Relaxed structures from a DFT study of interstitial H at the metastable form of the Σ5 (310)[001] symmetric tilt grain boundary in θ-CuAl2

They can include metastable forms and reference structures, such as a clean host or a free molecule. Learned potentials proposed many of the starting structures, and made any amorphous part.

A slab (Al112Cu56H), relaxed in r2SCAN with the first 24 atoms held:
169
Lattice="9.5995 0 0 -2.3999 9.4891 0 0 0 39.15" pbc="T T F"
Al 1.202 6.825 18.48
Al 6.001 6.825 18.48
Al 1.202 3.579 18.765
Al 6.001 3.579 18.765
Cu 0.028 1.049 19.015
Cu 2.376 1.049 19.015
Cu 4.827 1.049 19.015
Cu 7.175 1.049 19.015
Al -1.198 5.928 19.406
Al 3.602 5.928 19.406
Al 3.602 2.924 19.927
Al 8.401 2.924 19.927
Al -1.198 8.62 20.423
Al 3.602 8.62 20.423
Al 1.202 2.212 21.069
Al 6.001 2.212 21.069
Al 3.602 0.432 21.234
Al 8.401 0.432 21.234
Cu 0.023 4.559 21.152
Cu 2.381 4.559 21.152
Cu 4.822 4.559 21.152
Cu 7.181 4.559 21.152
Al 1.202 6.794 21.172
Al 6.001 6.794 21.172
Al -1.21 6.896 6.513
Al 3.59 6.896 6.513
Al 1.189 7.231 7.511
Al 5.989 7.231 7.511
Cu -0.01 5.014 7.654
Cu 2.39 5.015 7.651
Cu 4.79 5.014 7.654
Cu 7.19 5.015 7.65
Al 1.19 2.911 8.121
Al 5.99 2.911 8.121
Al -1.199 8.998 8.1
Al 3.601 8.998 8.101
Al 3.59 3.433 9.231
Al 8.39 3.433 9.231
Al -1.208 6.538 9.285
Al 3.591 6.538 9.286
Cu -0.005 1.214 9.484
Cu 2.39 1.217 9.486
Cu 4.795 1.214 9.485
Cu 7.19 1.217 9.486
Al 1.193 8.521 9.841
Al 5.992 8.521 9.841
Al 1.193 5.283 9.906
Al 5.993 5.283 9.906
Al 1.191 2.847 11.062
Al 5.991 2.847 11.063
Al -1.21 9.163 11.143
Al 3.59 9.163 11.143
Cu -0.007 6.918 11.446
Cu 2.393 6.918 11.448
Cu 4.793 6.918 11.446
Cu 7.193 6.917 11.447
Al 3.595 4.65 11.648
Al 8.395 4.65 11.648
Al 3.594 1.508 11.716
Al 8.394 1.508 11.716
Al 1.194 8.573 12.939
Al 5.994 8.573 12.939
Al 1.19 5.341 13.037
Al 5.99 5.341 13.037
Cu -0.006 3.112 13.312
Cu 2.389 3.113 13.309
Cu 4.794 3.112 13.312
Cu 7.189 3.114 13.309
Al 1.194 0.871 13.552
Al 5.994 0.871 13.552
Al -1.202 7.14 13.665
Al 3.598 7.14 13.666
Al 3.589 1.518 14.885
Al 8.389 1.519 14.885
Al 3.595 4.734 14.897
Al 8.395 4.734 14.897
Cu -0.01 8.789 15.168
Cu 2.403 8.789 15.167
Cu 4.79 8.789 15.168
Cu 7.202 8.789 15.166
Al 1.2 6.547 15.45
Al 6 6.547 15.449
Al 1.199 3.381 15.56
Al 5.999 3.381 15.56
Al 1.2 0.957 16.745
Al 6 0.957 16.745
Al -1.203 7.304 16.875
Al 3.597 7.303 16.874
Cu -0.005 5.031 17.146
Cu 2.408 5.032 17.148
Cu 4.795 5.031 17.146
Cu 7.207 5.032 17.148
Al 3.605 2.717 17.242
Al 8.405 2.717 17.242
Al 1.201 9.153 17.331
Al 6.001 9.154 17.33
Al 3.6 2.857 22.683
Al 8.401 2.856 22.684
Al -1.195 6.094 22.714
Al 3.603 6.093 22.715
Cu 0.001 8.312 22.801
Cu 2.402 8.311 22.797
Cu 4.8 8.312 22.797
Cu 7.201 8.311 22.798
Al 1.198 0.978 23.329
Al 5.997 0.978 23.328
Al 1.197 4.267 23.366
Al 5.997 4.271 23.367
Al 3.599 0.328 24.539
Al 8.399 0.328 24.532
Al 1.2 6.72 24.465
Al 6 6.724 24.471
Cu -0.003 2.593 24.871
Cu 2.398 2.594 24.867
Cu 4.796 2.592 24.865
Cu 7.198 2.593 24.869
Al -1.207 4.85 25.125
Al 3.594 4.848 25.128
Al -1.202 8.039 25.108
Al 3.597 8.041 25.104
Al 1.204 0.938 26.384
Al 5.997 0.939 26.384
Al 1.199 4.176 26.482
Al 5.991 4.175 26.479
Cu -0.005 6.422 26.729
Cu 2.397 6.43 26.726
Cu 4.794 6.431 26.729
Cu 7.196 6.426 26.739
Al 1.193 8.654 26.974
Al 5.996 8.659 26.955
Al 3.599 2.332 27.08
Al 8.398 2.333 27.076
Al -1.202 4.761 28.257
Al 3.594 4.763 28.255
Al -1.2 7.956 28.394
Al 3.601 7.959 28.388
Cu 0.004 0.698 28.605
Cu 2.398 0.701 28.614
Cu 4.8 0.701 28.614
Cu 7.193 0.7 28.605
Al 1.221 2.946 28.867
Al 5.969 2.946 28.863
Al 1.198 6.122 28.97
Al 5.988 6.122 28.973
Al 8.397 2.332 30.065
Al 1.198 8.56 30.147
Al 5.998 8.57 30.134
Al 3.596 2.251 30.197
Cu -0.004 4.494 30.515
Cu 2.402 4.49 30.514
Cu 4.783 4.486 30.504
Cu 7.197 4.49 30.507
Al -1.2 6.721 30.823
Al 3.584 6.722 30.817
Al 1.204 0.343 30.871
Al 5.986 0.346 30.87
Al 5.989 6.102 31.935
Al 1.206 2.78 31.995
Al 5.991 2.785 31.998
Al 1.197 6.114 31.98
Al 8.393 0.984 32.371
Cu 0.007 8.248 32.381
Cu 4.805 8.24 32.392
Cu 7.179 8.237 32.395
Cu 2.38 8.251 32.379
Al 3.591 0.928 32.597
Al 3.597 3.656 32.636
Al 8.399 3.657 32.615
H 5.991 9.008 33.474

A slab (Al112Cu56H), relaxed in r2SCAN with the first 24 atoms held:
169
Lattice="9.5995 0 0 -2.3999 9.4891 0 0 0 39.15" pbc="T T F"
Al 1.202 6.825 18.48
Al 6.001 6.825 18.48
Al 1.202 3.579 18.765
Al 6.001 3.579 18.765
Cu 0.028 1.049 19.015
Cu 2.376 1.049 19.015
Cu 4.827 1.049 19.015
Cu 7.175 1.049 19.015
Al -1.198 5.928 19.406
Al 3.602 5.928 19.406
Al 3.602 2.924 19.927
Al 8.401 2.924 19.927
Al -1.198 8.62 20.423
Al 3.602 8.62 20.423
Al 1.202 2.212 21.069
Al 6.001 2.212 21.069
Al 3.602 0.432 21.234
Al 8.401 0.432 21.234
Cu 0.023 4.559 21.152
Cu 2.381 4.559 21.152
Cu 4.822 4.559 21.152
Cu 7.181 4.559 21.152
Al 1.202 6.794 21.172
Al 6.001 6.794 21.172
Al -1.211 6.895 6.513
Al 3.589 6.895 6.512
Al 1.189 7.23 7.511
Al 5.988 7.23 7.509
Cu -0.011 5.013 7.654
Cu 2.39 5.014 7.65
Cu 4.789 5.013 7.654
Cu 7.189 5.014 7.651
Al 1.19 2.911 8.122
Al 5.989 2.911 8.123
Al -1.196 8.996 8.102
Al 3.603 8.995 8.102
Al 3.59 3.432 9.23
Al 8.39 3.432 9.23
Al -1.209 6.537 9.286
Al 3.591 6.536 9.286
Cu -0.004 1.213 9.485
Cu 2.391 1.216 9.486
Cu 4.795 1.213 9.485
Cu 7.19 1.216 9.485
Al 1.193 8.52 9.841
Al 5.993 8.52 9.841
Al 1.193 5.282 9.906
Al 5.993 5.282 9.906
Al 1.192 2.846 11.063
Al 5.991 2.845 11.063
Al -1.209 9.162 11.144
Al 3.59 9.162 11.143
Cu -0.007 6.917 11.446
Cu 2.393 6.916 11.448
Cu 4.793 6.917 11.446
Cu 7.193 6.916 11.448
Al 3.595 4.649 11.647
Al 8.395 4.649 11.647
Al 3.594 1.507 11.716
Al 8.394 1.508 11.715
Al 1.194 8.571 12.939
Al 5.994 8.573 12.938
Al 1.19 5.34 13.037
Al 5.99 5.34 13.038
Cu -0.006 3.111 13.312
Cu 2.389 3.113 13.31
Cu 4.794 3.111 13.312
Cu 7.189 3.112 13.31
Al 1.195 0.871 13.553
Al 5.994 0.871 13.552
Al -1.202 7.139 13.665
Al 3.597 7.14 13.666
Al 3.589 1.517 14.884
Al 8.389 1.517 14.885
Al 3.595 4.731 14.898
Al 8.395 4.733 14.897
Cu -0.01 8.787 15.168
Cu 2.402 8.788 15.166
Cu 4.79 8.788 15.167
Cu 7.202 8.788 15.165
Al 1.199 6.547 15.449
Al 6 6.546 15.449
Al 1.199 3.379 15.56
Al 5.999 3.381 15.56
Al 1.199 0.954 16.745
Al 6 0.955 16.745
Al -1.203 7.307 16.879
Al 3.597 7.305 16.874
Cu -0.005 5.03 17.146
Cu 2.407 5.032 17.148
Cu 4.794 5.031 17.147
Cu 7.208 5.032 17.148
Al 3.607 2.716 17.241
Al 8.403 2.716 17.242
Al 1.201 9.152 17.33
Al 6.001 9.153 17.329
Al 3.603 2.854 22.687
Al 8.405 2.856 22.688
Al -1.196 6.098 22.708
Al 3.605 6.102 22.702
Cu 0.002 8.318 22.797
Cu 2.403 8.319 22.797
Cu 4.801 8.321 22.79
Cu 7.202 8.317 22.806
Al 1.202 0.985 23.335
Al 5.999 0.985 23.337
Al 1.197 4.267 23.367
Al 6.003 4.266 23.367
Al 3.6 0.332 24.544
Al 8.4 0.332 24.545
Al 1.204 6.726 24.456
Al 6.007 6.726 24.451
Cu 0 2.595 24.882
Cu 2.401 2.598 24.872
Cu 4.8 2.597 24.876
Cu 7.203 2.598 24.875
Al -1.2 4.854 25.111
Al 3.596 4.851 25.108
Al -1.195 8.039 25.108
Al 3.602 8.06 25.095
Al 1.215 0.935 26.387
Al 6.005 0.953 26.404
Al 1.202 4.181 26.488
Al 5.999 4.182 26.482
Cu 0.002 6.42 26.725
Cu 2.399 6.441 26.702
Cu 4.804 6.444 26.681
Cu 7.209 6.421 26.727
Al 1.19 8.666 26.981
Al 6.019 8.665 26.98
Al 3.602 2.34 27.094
Al 8.409 2.343 27.104
Al 3.589 4.787 28.222
Al -1.191 4.768 28.302
Al 3.603 8.004 28.3
Al -1.18 7.938 28.419
Cu 0.029 0.704 28.626
Cu 2.406 0.707 28.616
Cu 7.204 0.713 28.626
Cu 4.808 0.732 28.661
Al 1.2 2.958 28.883
Al 6.001 2.952 28.887
Al 6.019 6.123 28.935
Al 1.188 6.106 28.977
Al 1.249 8.561 30.134
Al 6.009 8.564 30.128
Al 8.4 2.229 30.194
Al 3.583 2.284 30.249
Cu 4.783 4.547 30.397
Cu 2.409 4.5 30.514
Cu 7.191 4.445 30.557
Cu 0.002 4.451 30.608
Al 3.592 6.813 30.649
Al -1.154 6.671 30.841
Al 1.242 0.397 30.884
Al 6.021 0.499 30.956
Al 6.012 6.103 31.987
Al 1.352 2.826 32.113
Al 1.252 6.091 32.088
Al 5.652 3.056 32.218
Cu 0.048 8.248 32.349
Cu 4.817 8.242 32.341
Cu 7.23 8.213 32.33
Cu 2.414 8.309 32.367
Al 8.511 0.858 32.57
Al 3.506 1.007 32.64
Al 8.316 3.477 32.624
Al 3.66 5.016 32.755
H 2.43 2.247 33.408

A slab (Al112Cu56H), relaxed in r2SCAN with the first 24 atoms held:
169
Lattice="9.5995 0 0 -2.3999 9.4891 0 0 0 39.15" pbc="T T F"
Al 1.202 6.825 18.48
Al 6.001 6.825 18.48
Al 1.202 3.579 18.765
Al 6.001 3.579 18.765
Cu 0.028 1.049 19.015
Cu 2.376 1.049 19.015
Cu 4.827 1.049 19.015
Cu 7.175 1.049 19.015
Al -1.198 5.928 19.406
Al 3.602 5.928 19.406
Al 3.602 2.924 19.927
Al 8.401 2.924 19.927
Al -1.198 8.62 20.423
Al 3.602 8.62 20.423
Al 1.202 2.212 21.069
Al 6.001 2.212 21.069
Al 3.602 0.432 21.234
Al 8.401 0.432 21.234
Cu 0.023 4.559 21.152
Cu 2.381 4.559 21.152
Cu 4.822 4.559 21.152
Cu 7.181 4.559 21.152
Al 1.202 6.794 21.172
Al 6.001 6.794 21.172
Al -1.208 6.895 6.514
Al 3.592 6.895 6.514
Al 1.191 7.23 7.512
Al 5.991 7.23 7.513
Cu -0.008 5.013 7.654
Cu 2.392 5.014 7.651
Cu 4.791 5.014 7.655
Cu 7.192 5.014 7.651
Al 1.191 2.91 8.123
Al 5.991 2.911 8.124
Al -1.197 8.997 8.102
Al 3.603 8.997 8.102
Al 3.591 3.432 9.232
Al 8.391 3.432 9.232
Al -1.207 6.537 9.286
Al 3.593 6.537 9.286
Cu -0.003 1.213 9.486
Cu 2.392 1.216 9.486
Cu 4.796 1.213 9.485
Cu 7.191 1.216 9.487
Al 1.194 8.521 9.841
Al 5.993 8.521 9.843
Al 1.195 5.282 9.906
Al 5.995 5.283 9.907
Al 1.192 2.846 11.063
Al 5.992 2.846 11.064
Al -1.208 9.162 11.144
Al 3.591 9.162 11.145
Cu -0.006 6.917 11.446
Cu 2.394 6.916 11.448
Cu 4.794 6.917 11.447
Cu 7.194 6.917 11.448
Al 3.596 4.649 11.649
Al 8.396 4.65 11.648
Al 3.595 1.508 11.716
Al 8.395 1.508 11.717
Al 1.195 8.572 12.939
Al 5.994 8.572 12.94
Al 1.191 5.341 13.038
Al 5.991 5.34 13.037
Cu -0.005 3.112 13.313
Cu 2.39 3.113 13.31
Cu 4.795 3.111 13.312
Cu 7.19 3.113 13.31
Al 1.195 0.871 13.553
Al 5.994 0.871 13.554
Al -1.201 7.14 13.666
Al 3.598 7.14 13.666
Al 3.59 1.518 14.885
Al 8.39 1.518 14.885
Al 3.596 4.732 14.897
Al 8.395 4.733 14.898
Cu -0.009 8.789 15.168
Cu 2.403 8.788 15.166
Cu 4.79 8.788 15.169
Cu 7.203 8.788 15.167
Al 1.199 6.547 15.449
Al 6 6.546 15.449
Al 1.2 3.38 15.561
Al 5.999 3.38 15.56
Al 1.2 0.956 16.745
Al 6 0.956 16.745
Al -1.202 7.304 16.875
Al 3.596 7.305 16.876
Cu -0.005 5.032 17.147
Cu 2.408 5.032 17.148
Cu 4.795 5.032 17.146
Cu 7.208 5.031 17.148
Al 3.607 2.718 17.242
Al 8.407 2.717 17.242
Al 1.201 9.153 17.33
Al 6.001 9.154 17.331
Al 3.602 2.856 22.686
Al 8.402 2.857 22.682
Al -1.198 6.094 22.713
Al 3.604 6.094 22.712
Cu 0.001 8.312 22.797
Cu 2.401 8.31 22.803
Cu 4.8 8.312 22.799
Cu 7.201 8.312 22.795
Al 1.198 0.977 23.33
Al 5.996 0.978 23.327
Al 1.197 4.273 23.368
Al 5.996 4.267 23.366
Al 3.599 0.328 24.534
Al 8.399 0.329 24.534
Al 1.198 6.724 24.475
Al 5.998 6.721 24.463
Cu -0.004 2.594 24.866
Cu 2.398 2.596 24.869
Cu 4.796 2.592 24.875
Cu 7.198 2.593 24.861
Al -1.206 4.848 25.129
Al 3.592 4.849 25.121
Al -1.204 8.038 25.102
Al 3.598 8.037 25.111
Al 1.196 0.939 26.375
Al 5.999 0.939 26.384
Al 1.193 4.172 26.484
Al 6.003 4.171 26.483
Cu -0.005 6.428 26.739
Cu 2.395 6.424 26.743
Cu 4.798 6.411 26.718
Cu 7.198 6.43 26.728
Al 1.195 8.66 26.954
Al 5.99 8.652 26.958
Al 3.599 2.336 27.082
Al 8.394 2.335 27.076
Al -1.203 4.759 28.259
Al 3.595 4.765 28.267
Al -1.204 7.96 28.391
Al 3.609 7.962 28.366
Cu -0.007 0.704 28.599
Cu 2.39 0.704 28.587
Cu 4.797 0.691 28.625
Cu 7.192 0.703 28.599
Al 1.178 2.944 28.869
Al 6.012 2.943 28.869
Al 1.192 6.133 28.992
Al 5.993 6.111 28.966
Al 3.592 2.288 30.118
Al 5.978 8.559 30.126
Al 8.385 2.26 30.182
Al 1.157 8.593 30.156
Cu -0.012 4.494 30.51
Cu 2.397 4.476 30.516
Cu 4.796 4.47 30.518
Cu 7.204 4.496 30.511
Al 1.153 0.341 30.831
Al -1.208 6.734 30.831
Al 3.622 6.689 30.767
Al 5.989 0.38 30.873
Al 1.179 2.772 31.986
Al 6.008 2.792 32.019
Al 1.195 6.104 31.969
Al 5.996 6.106 31.981
Cu 2.407 8.213 32.282
Cu 4.797 8.239 32.348
Cu -0.004 8.256 32.433
Cu 7.16 8.259 32.364
Al 3.496 0.945 32.469
Al 8.325 0.936 32.578
Al 3.589 3.64 32.625
Al 8.399 3.666 32.633
H 0.27 9.371 33.622
